Relaxed crystal structures

NaY3C2 (P63/mmc), relaxed in r2SCAN:
{"group": "P6_3/mmc", "cell": {"a": 3.636, "c": 25.235}, "sites": [["Y", "2a", 0, 0, 0], ["Y", "4f", "1/3", "2/3", 0.1081], ["Na", "2b", 0, 0, 0.25], ["C", "4f", "1/3", "2/3", 0.5633]]}

NaY4C3 (P63/mmc), relaxed in r2SCAN:
{"group": "P6_3/mmc", "cell": {"a": 3.627, "c": 31.166}, "sites": [["Y", "4f", "1/3", "2/3", 0.0465], ["Y", "4e", 0, 0, 0.1351], ["Na", "2c", "1/3", "2/3", 0.25], ["C", "2a", 0, 0, 0], ["C", "4f", "2/3", "1/3", 0.1006]]}

Y3Tl2C2 (R-3m), relaxed in r2SCAN:
{"group": "R-3m", "cell": {"a": 3.626, "c": 40.763}, "sites": [["Y", "3a", 0, 0, 0], ["Y", "6c", 0, 0, 0.4006], ["Tl", "6c", 0, 0, 0.136], ["C", "6c", 0, 0, 0.2943]]}

YBC (Cmcm), relaxed in PBEsol:
{"group": "Cmcm", "cell": {"a": 3.623, "b": 12.275, "c": 3.39}, "sites": [["Y", "4c", 0, 0.1467, 0.25], ["B", "4c", 0, 0.4608, 0.25], ["C", "4c", 0, 0.3402, 0.25]]}

LiY9C6 (P-31m), relaxed in r2SCAN:
{"group": "P-31m", "cell": {"a": 6.325, "c": 10.004}, "sites": [["Y", "1a", 0, 0, 0], ["Y", "2c", "1/3", "2/3", 0], ["Y", "6k", 0.6615, 0, 0.2721], ["C", "6k", 0.3331, 0, 0.1592], ["Li", "1b", 0, 0, 0.5]]}

NaY7C4 (P-6m2), relaxed in r2SCAN:
{"group": "P-6m2", "cell": {"a": 3.627, "c": 24.973}, "sites": [["Y", "1a", 0, 0, 0], ["Y", "2h", "1/3", "2/3", 0.136], ["Y", "2g", 0, 0, 0.2456], ["Y", "2i", "2/3", "1/3", 0.3553], ["C", "2i", "2/3", "1/3", 0.1834], ["C", "2h", "1/3", "2/3", 0.311], ["Na", "1b", 0, 0, 0.5]]}

NaY7C4 (P-6m2), relaxed in r2SCAN:
{"group": "P-6m2", "cell": {"a": 3.641, "c": 24.696}, "sites": [["Y", "1e", "2/3", "1/3", 0], ["Y", "2h", "1/3", "2/3", 0.1333], ["Y", "2g", 0, 0, 0.2434], ["Y", "2i", "2/3", "1/3", 0.3541], ["C", "2i", "2/3", "1/3", 0.1804], ["C", "2h", "1/3", "2/3", 0.3093], ["Na", "1b", 0, 0, 0.5]]}

NaY7C4 (P-6m2), no spin, relaxed in r2SCAN:
{"group": "P-6m2", "cell": {"a": 3.642, "c": 24.545}, "sites": [["Y", "1e", "2/3", "1/3", 0], ["Y", "2h", "1/3", "2/3", 0.1338], ["Y", "2g", 0, 0, 0.2445], ["Y", "2i", "2/3", "1/3", 0.3559], ["C", "2i", "2/3", "1/3", 0.1814], ["C", "2h", "1/3", "2/3", 0.3111], ["Na", "1d", "1/3", "2/3", 0.5]]}

NaY11C6 (R-3m), relaxed in r2SCAN:
{"group": "R-3m", "cell": {"a": 3.643, "c": 109.895}, "sites": [["Y", "3a", 0, 0, 0], ["Y", "6c", 0, 0, 0.3581], ["Y", "6c", 0, 0, 0.2785], ["Y", "6c", 0, 0, 0.4181], ["Y", "6c", 0, 0, 0.1095], ["Y", "6c", 0, 0, 0.199], ["C", "6c", 0, 0, 0.3189], ["C", "6c", 0, 0, 0.2379], ["C", "6c", 0, 0, 0.4577], ["Na", "3b", 0, 0, 0.5]]}

NaY11C6 (P3m1), relaxed in r2SCAN:
{"group": "P3m1", "cell": {"a": 3.626, "c": 36.964}, "sites": [["Na", "1a", 0, 0, -0.0025], ["Y", "1b", "1/3", "2/3", 0.0941], ["Y", "1c", "2/3", "1/3", 0.1683], ["Y", "1a", 0, 0, 0.242], ["Y", "1b", "1/3", "2/3", 0.3379], ["Y", "1c", "2/3", "1/3", 0.4105], ["Y", "1a", 0, 0, 0.5039], ["Y", "1b", "1/3", "2/3", 0.5764], ["Y", "1c", "2/3", "1/3", 0.6697], ["Y", "1a", 0, 0, 0.7422], ["Y", "1b", "1/3", "2/3", 0.8354], ["Y", "1c", "2/3", "1/3", 0.9076], ["C", "1a", 0, 0, 0.124], ["C", "1b", "1/3", "2/3", 0.2103], ["C", "1a", 0, 0, 0.3744], ["C", "1c", "2/3", "1/3", 0.5402], ["C", "1b", "1/3", "2/3", 0.7059], ["C", "1a", 0, 0, 0.872]]}

NaY11C6 (Cm), relaxed in r2SCAN:
{"group": "Cm", "cell": {"a": 6.294, "b": 10.901, "c": 12.467, "beta": 99.72}, "sites": [["Na", "2a", 0.3745, 0, 0.119], ["Y", "4b", 0.3686, 0.3341, 0.1032], ["Y", "2a", 0.6208, 0, 0.8943], ["Y", "4b", 0.6379, 0.3387, 0.8946], ["Y", "2a", 0.8704, 0, 0.6097], ["Y", "4b", 0.8697, 0.3338, 0.6092], ["Y", "2a", 0.1286, 0, 0.3918], ["Y", "4b", 0.1315, 0.3335, 0.3918], ["C", "2a", -0.0292, 0, -0.0088], ["C", "4b", 0.0122, 0.3198, -0.0078], ["C", "2a", 0.5002, 0, 0.4987], ["C", "4b", 0.5, 0.3334, 0.5]]}
